Relaxed structures from a DFT study of NMe3 adsorbed on α-quartz SiO2(0001) with 9.7 geminal silanols per nm²

They can include metastable forms and reference structures, such as a clean host or a free molecule. Learned potentials proposed many of the starting structures, and made any amorphous part.

A slab (C3H37NO84Si35), relaxed in r2SCAN+rVV10 with the first 56 atoms held:
160
Lattice="12.8783 0 0 -6.4392 11.153 0 0 0 30" pbc="T T F"
O 4.898 0.035 5
H 0.004 0.703 5.009
O 0.299 1.628 5
H 8.283 2.296 5.009
O 8.578 3.221 5
H 3.683 3.89 5.009
O 3.978 4.815 5
H -0.916 5.483 5.009
O -0.621 6.408 5
H 7.363 7.076 5.009
O 7.658 8.001 5
H 2.764 8.669 5.009
O 3.058 9.595 5
H -1.836 10.263 5.009
H 6.634 0.006 5.192
H 2.035 1.599 5.192
H 10.314 3.192 5.192
H 5.714 4.786 5.192
H 1.115 6.379 5.192
H -3.485 7.972 5.192
H 4.794 9.565 5.192
O 7.541 0.274 5.441
O 2.942 1.867 5.441
O -1.658 3.46 5.441
O 6.621 5.053 5.441
O 2.022 6.647 5.441
O -2.578 8.24 5.441
O 5.701 9.833 5.441
Si 4.106 0.968 6.098
Si -0.493 2.562 6.098
Si 7.786 4.155 6.098
Si 3.187 5.748 6.098
Si -1.413 7.341 6.098
Si 6.866 8.935 6.098
Si 2.267 10.528 6.098
O 9.677 0.513 6.697
O 5.077 2.107 6.697
O 0.478 3.7 6.697
O 8.757 5.293 6.697
O 4.157 6.887 6.697
O -0.442 8.48 6.697
O -5.042 10.073 6.697
O -0.869 1.538 7.291
O 7.41 3.131 7.291
O 2.81 4.724 7.291
O -1.789 6.317 7.291
O 6.49 7.911 7.291
O 1.891 9.504 7.291
O -2.709 11.097 7.291
Si 10.744 0.739 7.89
Si 6.144 2.333 7.89
Si 1.545 3.926 7.89
Si -3.054 5.519 7.89
Si 5.224 7.113 7.89
Si 0.625 8.706 7.89
Si -3.974 10.299 7.89
O 6.608 0.913 8.488
O 2.023 2.51 8.491
O 10.326 4.097 8.457
O 5.69 5.694 8.495
O 1.1 7.294 8.503
O -3.509 8.875 8.483
O 4.775 10.471 8.483
O 10.056 1.569 9.088
O 5.465 3.167 9.096
O 0.865 4.764 9.091
O 9.148 6.345 9.099
O 4.542 7.946 9.094
O -0.062 9.549 9.092
O -4.642 11.14 9.099
Si 1.758 1.481 9.709
Si 10.018 3.071 9.664
Si 5.412 4.658 9.706
Si 0.829 6.253 9.71
Si -3.777 7.842 9.696
Si 4.503 9.44 9.695
Si -0.099 11.041 9.707
O 8.55 3.315 10.279
O 4.908 0.115 10.421
O 0.3 1.694 10.378
O 3.957 4.853 10.376
O -0.63 6.458 10.376
O 7.643 8.037 10.363
O 3.053 9.642 10.378
O 7.497 0.126 10.812
O 2.895 1.724 10.835
O -1.749 3.288 10.814
O 6.543 4.892 10.84
O 1.965 6.476 10.84
O -2.635 8.085 10.815
O 5.649 9.68 10.809
Si 7.871 4.207 11.441
Si 4.191 1.059 11.53
Si -0.435 2.632 11.471
Si 3.252 5.769 11.51
Si -1.339 7.399 11.483
Si 6.941 8.985 11.47
Si 2.349 10.592 11.48
O 9.861 0.53 11.984
O 0.588 3.772 11.965
O 8.933 5.309 11.953
O 4.33 6.85 12.03
O -0.264 8.489 11.988
O -4.851 10.07 11.961
O 5.246 2.145 12.072
O 7.503 3.302 12.719
O 3.705 0.214 12.824
O -0.864 1.798 12.792
O 2.786 4.922 12.804
O -1.801 6.577 12.797
O 6.483 8.171 12.786
O 1.888 9.777 12.799
Si 10.77 0.887 13.277
Si 6.21 2.529 13.328
Si 1.49 4.081 13.279
Si -3.06 5.67 13.261
Si 5.256 7.245 13.3
Si 0.642 8.863 13.279
Si -3.971 10.431 13.273
O -2.328 4.425 13.994
O 1.379 7.631 14.02
O -3.216 9.19 13.991
O 5.072 10.787 13.987
H 6.494 0.356 14.138
O 6.878 1.254 14.092
H 1.637 1.902 14.081
O 2.043 2.788 14.052
O 6.016 6.039 14.051
H 10.149 3.55 14.16
H 5.691 5.103 14.176
H 7.923 6.382 14.235
H 0.98 6.744 14.162
H -3.623 8.316 14.161
H -1.255 9.573 14.231
H 4.667 9.911 14.157
H -5.9 11.052 14.239
O 1.49 0.12 14.28
H 8.886 1.58 14.268
O 9.841 1.768 14.298
O 5.456 3.524 14.339
H -0.349 4.866 14.277
O 0.605 5.062 14.257
O 8.883 6.567 14.258
H 3.371 7.978 14.267
O 4.326 8.166 14.291
O -0.301 9.769 14.269
H 5.029 3.158 15.276
H 3.215 1.337 15.822
H 4.854 0.713 16.109
H 2.688 3.594 16.337
C 4.071 1.367 16.493
N 4.581 2.739 16.565
H 6.538 2.155 17.016
C 3.542 3.671 17.009
H 3.934 4.688 16.974
C 5.769 2.817 17.416
H 6.149 3.838 17.411
H 3.765 1.008 17.484
H 3.222 3.447 18.034
H 5.541 2.523 18.447

A slab (C3H37NO84Si35), relaxed in r2SCAN+rVV10 with the first 56 atoms held:
160
Lattice="12.8783 0 0 -6.4392 11.153 0 0 0 30" pbc="T T F"
O 4.898 0.035 5
H 0.004 0.703 5.009
O 0.299 1.628 5
H 8.283 2.296 5.009
O 8.578 3.221 5
H 3.683 3.89 5.009
O 3.978 4.815 5
H -0.916 5.483 5.009
O -0.621 6.408 5
H 7.363 7.076 5.009
O 7.658 8.001 5
H 2.764 8.669 5.009
O 3.058 9.595 5
H -1.836 10.263 5.009
H 6.634 0.006 5.192
H 2.035 1.599 5.192
H 10.314 3.192 5.192
H 5.714 4.786 5.192
H 1.115 6.379 5.192
H -3.485 7.972 5.192
H 4.794 9.565 5.192
O 7.541 0.274 5.441
O 2.942 1.867 5.441
O -1.658 3.46 5.441
O 6.621 5.053 5.441
O 2.022 6.647 5.441
O -2.578 8.24 5.441
O 5.701 9.833 5.441
Si 4.106 0.968 6.098
Si -0.493 2.562 6.098
Si 7.786 4.155 6.098
Si 3.187 5.748 6.098
Si -1.413 7.341 6.098
Si 6.866 8.935 6.098
Si 2.267 10.528 6.098
O 9.677 0.513 6.697
O 5.077 2.107 6.697
O 0.478 3.7 6.697
O 8.757 5.293 6.697
O 4.157 6.887 6.697
O -0.442 8.48 6.697
O -5.042 10.073 6.697
O -0.869 1.538 7.291
O 7.41 3.131 7.291
O 2.81 4.724 7.291
O -1.789 6.317 7.291
O 6.49 7.911 7.291
O 1.891 9.504 7.291
O -2.709 11.097 7.291
Si 10.744 0.739 7.89
Si 6.144 2.333 7.89
Si 1.545 3.926 7.89
Si -3.054 5.519 7.89
Si 5.224 7.113 7.89
Si 0.625 8.706 7.89
Si -3.974 10.299 7.89
O 6.619 0.921 8.503
O 2.011 2.502 8.484
O 10.294 4.098 8.483
O 5.688 5.693 8.487
O 1.103 7.29 8.491
O -3.473 8.877 8.458
O 4.771 10.473 8.495
O 10.062 1.573 9.094
O 5.456 3.176 9.092
O 0.877 4.767 9.1
O 9.136 6.349 9.088
O 4.544 7.946 9.096
O -0.055 9.544 9.091
O -4.65 11.125 9.099
Si 1.742 1.469 9.696
Si 10.022 3.066 9.695
Si 5.42 4.668 9.707
Si 0.838 6.261 9.709
Si -3.78 7.851 9.665
Si 4.492 9.438 9.705
Si -0.092 11.032 9.71
O 7.63 8.094 10.281
O 4.888 0.084 10.375
O 0.284 1.663 10.363
O 8.572 3.268 10.377
O 3.989 4.896 10.422
O -0.62 6.474 10.378
O 3.036 9.633 10.376
O 7.483 0.101 10.841
O 2.884 1.711 10.816
O -1.711 3.305 10.81
O 6.577 4.906 10.812
O 1.975 6.505 10.834
O -2.668 8.068 10.814
O 5.623 9.673 10.839
Si 6.951 8.988 11.442
Si 4.18 1.025 11.482
Si -0.418 2.61 11.47
Si 7.868 4.218 11.479
Si 3.271 5.839 11.53
Si -1.355 7.412 11.472
Si 2.332 10.548 11.51
O 9.848 0.477 12.029
O 5.256 2.115 11.987
O 0.668 3.695 11.961
O 8.942 5.309 11.983
O -0.331 8.549 11.967
O -4.865 10.091 11.952
O 4.325 6.926 12.073
O 6.581 8.086 12.721
O 3.718 0.204 12.797
O -0.875 1.794 12.786
O 7.408 3.403 12.798
O 2.785 4.994 12.824
O -1.784 6.577 12.792
O 1.867 9.701 12.805
Si 10.775 0.869 13.299
Si 6.162 2.488 13.278
Si 1.547 4.058 13.273
Si -3.028 5.665 13.276
Si 5.292 7.306 13.328
Si 0.57 8.861 13.281
Si -3.979 10.45 13.261
O 6.899 1.256 14.018
O 2.304 2.818 13.992
O -2.287 4.411 13.986
O -3.248 9.204 13.992
O 5.096 10.814 14.047
H 5.578 5.131 14.132
O 5.966 6.028 14.082
H 0.716 6.684 14.085
O 1.122 7.569 14.058
H 0.565 0.007 14.236
H 6.5 0.37 14.161
H 1.897 1.943 14.162
H 4.264 3.197 14.228
H 10.186 3.536 14.157
H -0.382 4.678 14.238
H -3.65 8.329 14.159
H 4.767 9.881 14.182
O 1.524 0.194 14.258
H 8.891 1.601 14.269
O 9.846 1.79 14.292
O 5.219 3.393 14.268
O 0.568 4.899 14.279
H 7.966 6.357 14.266
O 8.921 6.545 14.297
O 4.539 8.292 14.348
H -1.269 9.648 14.276
O -0.316 9.844 14.256
H 4.12 7.909 15.279
H 2.277 6.103 15.806
H 3.907 5.439 16.052
H 1.803 8.358 16.38
C 3.143 6.099 16.465
N 3.68 7.458 16.566
H 5.627 6.82 16.983
C 2.663 8.396 17.047
H 3.075 9.406 17.042
H 2.844 5.717 17.449
C 4.878 7.49 17.405
H 5.281 8.503 17.419
H 2.345 8.147 18.067
H 4.654 7.179 18.433

A slab (C3H37NO84Si35), relaxed in r2SCAN+rVV10 with the first 56 atoms held:
160
Lattice="12.8783 0 0 -6.4392 11.153 0 0 0 30" pbc="T T F"
O 4.898 0.035 5
H 0.004 0.703 5.009
O 0.299 1.628 5
H 8.283 2.296 5.009
O 8.578 3.221 5
H 3.683 3.89 5.009
O 3.978 4.815 5
H -0.916 5.483 5.009
O -0.621 6.408 5
H 7.363 7.076 5.009
O 7.658 8.001 5
H 2.764 8.669 5.009
O 3.058 9.595 5
H -1.836 10.263 5.009
H 6.634 0.006 5.192
H 2.035 1.599 5.192
H 10.314 3.192 5.192
H 5.714 4.786 5.192
H 1.115 6.379 5.192
H -3.485 7.972 5.192
H 4.794 9.565 5.192
O 7.541 0.274 5.441
O 2.942 1.867 5.441
O -1.658 3.46 5.441
O 6.621 5.053 5.441
O 2.022 6.647 5.441
O -2.578 8.24 5.441
O 5.701 9.833 5.441
Si 4.106 0.968 6.098
Si -0.493 2.562 6.098
Si 7.786 4.155 6.098
Si 3.187 5.748 6.098
Si -1.413 7.341 6.098
Si 6.866 8.935 6.098
Si 2.267 10.528 6.098
O 9.677 0.513 6.697
O 5.077 2.107 6.697
O 0.478 3.7 6.697
O 8.757 5.293 6.697
O 4.157 6.887 6.697
O -0.442 8.48 6.697
O -5.042 10.073 6.697
O -0.869 1.538 7.291
O 7.41 3.131 7.291
O 2.81 4.724 7.291
O -1.789 6.317 7.291
O 6.49 7.911 7.291
O 1.891 9.504 7.291
O -2.709 11.097 7.291
Si 10.744 0.739 7.89
Si 6.144 2.333 7.89
Si 1.545 3.926 7.89
Si -3.054 5.519 7.89
Si 5.224 7.113 7.89
Si 0.625 8.706 7.89
Si -3.974 10.299 7.89
O 6.614 0.912 8.484
O 2.009 2.506 8.487
O 10.302 4.103 8.491
O 5.726 5.691 8.457
O 1.091 7.287 8.495
O -3.499 8.887 8.503
O 4.771 10.469 8.484
O 10.077 1.58 9.1
O 5.456 3.163 9.088
O 0.865 4.76 9.096
O 9.144 6.357 9.091
O 4.548 7.939 9.099
O -0.057 9.54 9.094
O -4.662 11.142 9.092
Si 1.74 1.481 9.707
Si 10.037 3.075 9.709
Si 5.419 4.665 9.665
Si 0.813 6.251 9.705
Si -3.771 7.845 9.71
Si 4.502 9.436 9.696
Si -0.097 11.033 9.695
O 3.951 4.909 10.28
O 4.892 0.082 10.377
O 0.309 1.709 10.421
O 8.579 3.287 10.377
O -0.644 6.446 10.375
O 7.648 8.05 10.375
O 3.043 9.63 10.362
O 7.487 0.118 10.811
O 2.897 1.719 10.812
O -1.704 3.318 10.835
O 6.531 4.881 10.814
O 1.943 6.486 10.839
O -2.636 8.067 10.841
O 5.644 9.678 10.816
Si 3.271 5.802 11.441
Si 4.188 1.032 11.479
Si -0.409 2.652 11.53
Si 7.844 4.224 11.472
Si -1.348 7.36 11.509
Si 6.94 8.991 11.482
Si 2.341 10.576 11.47
O 9.866 0.507 11.961
O 5.262 2.122 11.983
O 8.868 5.362 11.968
O 4.333 6.905 11.952
O -0.271 8.442 12.029
O -4.862 10.081 11.987
O 0.646 3.739 12.073
O 2.903 4.898 12.719
O 3.729 0.216 12.798
O -0.895 1.806 12.823
O 7.415 3.389 12.792
O -1.812 6.512 12.804
O 6.478 8.169 12.797
O 1.884 9.759 12.786
Si 10.746 0.87 13.272
Si 6.171 2.478 13.276
Si 1.615 4.117 13.328
Si -3.109 5.673 13.281
Si 5.219 7.263 13.26
Si 0.656 8.835 13.299
Si -3.956 10.454 13.278
O 6.912 1.224 13.985
O 5.95 6.017 13.992
O 1.416 7.626 14.047
O -3.219 9.223 14.019
O 5.064 10.784 13.992
H 1.902 1.943 14.13
O 2.29 2.839 14.079
H 9.916 3.496 14.086
O 10.319 4.383 14.06
H 0.585 0.011 14.228
H 6.507 0.348 14.156
H 8.817 1.492 14.238
H 5.548 5.142 14.158
H 1.088 6.693 14.182
H 3.325 7.973 14.237
H -3.618 8.336 14.161
H 4.657 9.909 14.162
O 1.54 0.207 14.268
O 9.768 1.712 14.279
H 4.286 3.169 14.266
O 5.242 3.358 14.297
H 7.931 6.462 14.276
O 8.884 6.659 14.255
O 4.284 8.16 14.259
H -1.227 9.567 14.269
O -0.272 9.755 14.292
O 0.863 5.102 14.35
H 0.452 4.713 15.282
H -1.366 2.882 15.79
H 0.27 2.235 16.043
H -1.869 5.127 16.381
C -0.504 2.884 16.454
N 0.017 4.248 16.568
H 1.971 3.63 16.984
C -1.012 5.17 17.052
H -0.612 6.185 17.056
H -0.807 2.493 17.434
C 1.213 4.287 17.41
H 1.603 5.304 17.435
H -1.332 4.909 18.069
H 0.99 3.963 18.435

A slab (C3H37NO84Si35), relaxed in r2SCAN+rVV10 with the first 56 atoms held:
160
Lattice="12.8783 0 0 -6.4392 11.153 0 0 0 30" pbc="T T F"
O 4.898 0.035 5
H 0.004 0.703 5.009
O 0.299 1.628 5
H 8.283 2.296 5.009
O 8.578 3.221 5
H 3.683 3.89 5.009
O 3.978 4.815 5
H -0.916 5.483 5.009
O -0.621 6.408 5
H 7.363 7.076 5.009
O 7.658 8.001 5
H 2.764 8.669 5.009
O 3.058 9.595 5
H -1.836 10.263 5.009
H 6.634 0.006 5.192
H 2.035 1.599 5.192
H 10.314 3.192 5.192
H 5.714 4.786 5.192
H 1.115 6.379 5.192
H -3.485 7.972 5.192
H 4.794 9.565 5.192
O 7.541 0.274 5.441
O 2.942 1.867 5.441
O -1.658 3.46 5.441
O 6.621 5.053 5.441
O 2.022 6.647 5.441
O -2.578 8.24 5.441
O 5.701 9.833 5.441
Si 4.106 0.968 6.098
Si -0.493 2.562 6.098
Si 7.786 4.155 6.098
Si 3.187 5.748 6.098
Si -1.413 7.341 6.098
Si 6.866 8.935 6.098
Si 2.267 10.528 6.098
O 9.677 0.513 6.697
O 5.077 2.107 6.697
O 0.478 3.7 6.697
O 8.757 5.293 6.697
O 4.157 6.887 6.697
O -0.442 8.48 6.697
O -5.042 10.073 6.697
O -0.869 1.538 7.291
O 7.41 3.131 7.291
O 2.81 4.724 7.291
O -1.789 6.317 7.291
O 6.49 7.911 7.291
O 1.891 9.504 7.291
O -2.709 11.097 7.291
Si 10.744 0.739 7.89
Si 6.144 2.333 7.89
Si 1.545 3.926 7.89
Si -3.054 5.519 7.89
Si 5.224 7.113 7.89
Si 0.625 8.706 7.89
Si -3.974 10.299 7.89
O 6.645 0.911 8.459
O 2.01 2.506 8.493
O 10.3 4.107 8.504
O 5.689 5.689 8.484
O 1.096 7.286 8.485
O -3.51 8.879 8.487
O 4.784 10.477 8.491
O 10.063 1.577 9.091
O 5.468 3.159 9.098
O 0.863 4.759 9.094
O 9.136 6.362 9.091
O 4.557 7.954 9.1
O -0.064 9.536 9.087
O -4.654 11.132 9.096
Si 1.731 1.471 9.704
Si 10.025 3.064 9.709
Si 5.421 4.656 9.696
Si 0.822 6.252 9.695
Si -3.779 7.854 9.707
Si 4.518 9.448 9.709
Si -0.101 11.038 9.665
O 4.87 0.129 10.281
O 0.275 1.665 10.374
O 8.566 3.269 10.373
O 3.961 4.848 10.36
O -0.629 6.454 10.374
O 7.668 8.084 10.42
O 3.059 9.661 10.376
O 7.45 0.1 10.815
O 2.862 1.707 10.838
O -1.719 3.285 10.842
O 6.562 4.897 10.816
O 1.966 6.488 10.813
O -2.623 8.091 10.813
O 5.654 9.692 10.835
Si 4.19 1.023 11.441
Si -0.43 2.578 11.509
Si 7.858 4.21 11.481
Si 3.259 5.791 11.47
Si -1.332 7.403 11.478
Si 6.949 9.025 11.53
Si 2.324 10.597 11.472
O 9.787 0.58 11.969
O 5.252 2.126 11.951
O 0.646 3.66 12.028
O 8.936 5.298 11.986
O 4.346 6.875 11.961
O -0.257 8.493 11.982
O -4.875 10.112 12.075
O 3.819 0.123 12.721
O -0.892 1.728 12.804
O 7.398 3.388 12.796
O 2.804 4.972 12.785
O -1.79 6.585 12.796
O 6.463 8.177 12.821
O 1.896 9.759 12.791
Si 10.689 0.891 13.283
Si 6.14 2.481 13.26
Si 1.574 4.049 13.299
Si -3.034 5.67 13.276
Si 5.226 7.24 13.271
Si 0.652 8.848 13.275
Si -3.901 10.484 13.328
O 6.87 1.234 13.988
O 2.334 2.837 14.043
O -2.298 4.438 14.016
O 5.984 6.002 13.992
O 1.394 7.593 13.983
H -3.607 8.307 14.12
O -3.216 9.202 14.063
H 4.393 9.868 14.086
O 4.798 10.753 14.063
H 6.467 0.36 14.157
H 2.002 1.91 14.192
H 4.247 3.189 14.239
H 10.181 3.552 14.161
H 5.579 5.128 14.163
H 7.946 6.38 14.226
H 0.988 6.718 14.156
H 3.295 7.86 14.234
H 8.851 1.681 14.277
O 9.804 1.878 14.255
O 5.206 3.377 14.26
H -0.307 4.782 14.272
O 0.649 4.97 14.294
O 8.9 6.575 14.267
O 4.245 8.081 14.277
H -1.233 9.536 14.263
O -0.278 9.727 14.296
O 1.788 0.302 14.366
H -5.053 11.04 15.284
H 5.996 9.195 15.745
H 7.629 8.524 15.958
H 11.956 0.267 16.426
C 6.863 9.163 16.4
N -5.482 10.518 16.564
H -3.53 9.87 16.938
C -0.063 0.27 17.096
H 0.344 1.28 17.149
H 6.566 8.735 17.367
C -4.281 10.511 17.4
H 2.555 0.37 17.471
H 6.057 11.115 18.1
H -4.5 10.139 18.409

A slab (C3H37NO84Si35), relaxed in r2SCAN+rVV10 with the first 56 atoms held:
160
Lattice="12.8783 0 0 -6.4392 11.153 0 0 0 30" pbc="T T F"
O 4.898 0.035 5
H 0.004 0.703 5.009
O 0.299 1.628 5
H 8.283 2.296 5.009
O 8.578 3.221 5
H 3.683 3.89 5.009
O 3.978 4.815 5
H -0.916 5.483 5.009
O -0.621 6.408 5
H 7.363 7.076 5.009
O 7.658 8.001 5
H 2.764 8.669 5.009
O 3.058 9.595 5
H -1.836 10.263 5.009
H 6.634 0.006 5.192
H 2.035 1.599 5.192
H 10.314 3.192 5.192
H 5.714 4.786 5.192
H 1.115 6.379 5.192
H -3.485 7.972 5.192
H 4.794 9.565 5.192
O 7.541 0.274 5.441
O 2.942 1.867 5.441
O -1.658 3.46 5.441
O 6.621 5.053 5.441
O 2.022 6.647 5.441
O -2.578 8.24 5.441
O 5.701 9.833 5.441
Si 4.106 0.968 6.098
Si -0.493 2.562 6.098
Si 7.786 4.155 6.098
Si 3.187 5.748 6.098
Si -1.413 7.341 6.098
Si 6.866 8.935 6.098
Si 2.267 10.528 6.098
O 9.677 0.513 6.697
O 5.077 2.107 6.697
O 0.478 3.7 6.697
O 8.757 5.293 6.697
O 4.157 6.887 6.697
O -0.442 8.48 6.697
O -5.042 10.073 6.697
O -0.869 1.538 7.291
O 7.41 3.131 7.291
O 2.81 4.724 7.291
O -1.789 6.317 7.291
O 6.49 7.911 7.291
O 1.891 9.504 7.291
O -2.709 11.097 7.291
Si 10.744 0.739 7.89
Si 6.144 2.333 7.89
Si 1.545 3.926 7.89
Si -3.054 5.519 7.89
Si 5.224 7.113 7.89
Si 0.625 8.706 7.89
Si -3.974 10.299 7.89
O 6.615 0.913 8.485
O 2.017 2.506 8.486
O 10.296 4.098 8.483
O 5.696 5.693 8.484
O 1.098 7.287 8.486
O -3.501 8.879 8.486
O 4.782 10.473 8.483
O 10.066 1.573 9.096
O 5.465 3.169 9.095
O 0.867 4.762 9.095
O 9.146 6.353 9.095
O 4.546 7.948 9.095
O -0.054 9.541 9.095
O -4.653 11.134 9.095
Si 1.747 1.474 9.699
Si 10.027 3.068 9.698
Si 5.428 4.663 9.7
Si 0.829 6.256 9.701
Si -3.773 7.847 9.699
Si 4.509 9.443 9.698
Si -0.094 11.035 9.699
O 4.893 0.088 10.375
O 0.294 1.681 10.374
O 8.575 3.275 10.374
O 3.979 4.875 10.382
O -0.622 6.466 10.379
O 7.653 8.055 10.373
O 3.056 9.657 10.368
O 7.488 0.121 10.818
O 2.888 1.711 10.82
O -1.709 3.307 10.816
O 6.573 4.9 10.816
O 1.971 6.492 10.82
O -2.632 8.083 10.82
O 5.65 9.677 10.819
Si 4.187 1.03 11.485
Si -0.412 2.624 11.482
Si 7.869 4.218 11.483
Si 3.268 5.814 11.491
Si -1.331 7.407 11.487
Si 6.947 8.995 11.485
Si 2.348 10.593 11.481
O 9.852 0.54 11.987
O 5.257 2.125 11.988
O 0.66 3.717 11.986
O 8.94 5.311 11.987
O 4.331 6.913 12.002
O -0.269 8.509 11.992
O -4.859 10.089 11.986
O 3.738 0.202 12.8
O -0.864 1.798 12.796
O 7.419 3.389 12.796
O 2.819 4.979 12.8
O -1.778 6.575 12.8
O 6.503 8.163 12.797
O 1.903 9.755 12.787
Si 10.768 0.887 13.28
Si 6.173 2.478 13.279
Si 1.57 4.071 13.281
Si -3.029 5.669 13.281
Si 5.254 7.26 13.291
Si 0.659 8.851 13.28
Si -3.95 10.447 13.281
O 6.919 1.226 13.982
O 2.31 2.819 13.992
O -2.291 4.417 13.994
O 6.005 6.003 13.982
O 1.391 7.587 13.97
O -3.208 9.198 13.995
O 5.085 10.786 13.968
H 6.517 0.356 14.172
H 1.899 1.951 14.178
H 10.176 3.549 14.178
H 5.593 5.139 14.181
H 0.977 6.722 14.161
H -3.617 8.329 14.18
O 1.559 0.187 14.289
H 8.894 1.565 14.288
O 9.846 1.777 14.298
H 4.296 3.176 14.284
O 5.251 3.367 14.297
H -0.311 4.768 14.279
O 0.643 4.962 14.293
H 7.969 6.37 14.274
O 8.923 6.564 14.29
H 3.389 7.998 14.312
O 4.351 8.139 14.328
H -1.22 9.553 14.275
O -0.265 9.739 14.303
H 4.635 9.967 14.251
H -5.835 11.146 14.268
N 2.758 10.04 16.521
H 0.839 10.873 16.506
H 8.606 0.895 16.558
H 1.31 8.53 16.598
H 10.867 0.138 16.681
H 2.987 7.965 16.7
H 4.783 9.554 16.735
C 1.824 11.08 16.924
C 2.296 8.75 17.01
C 4.081 10.327 17.054
H 1.728 11.144 18.023
H 2.226 8.729 18.113
H 4.082 10.361 18.159
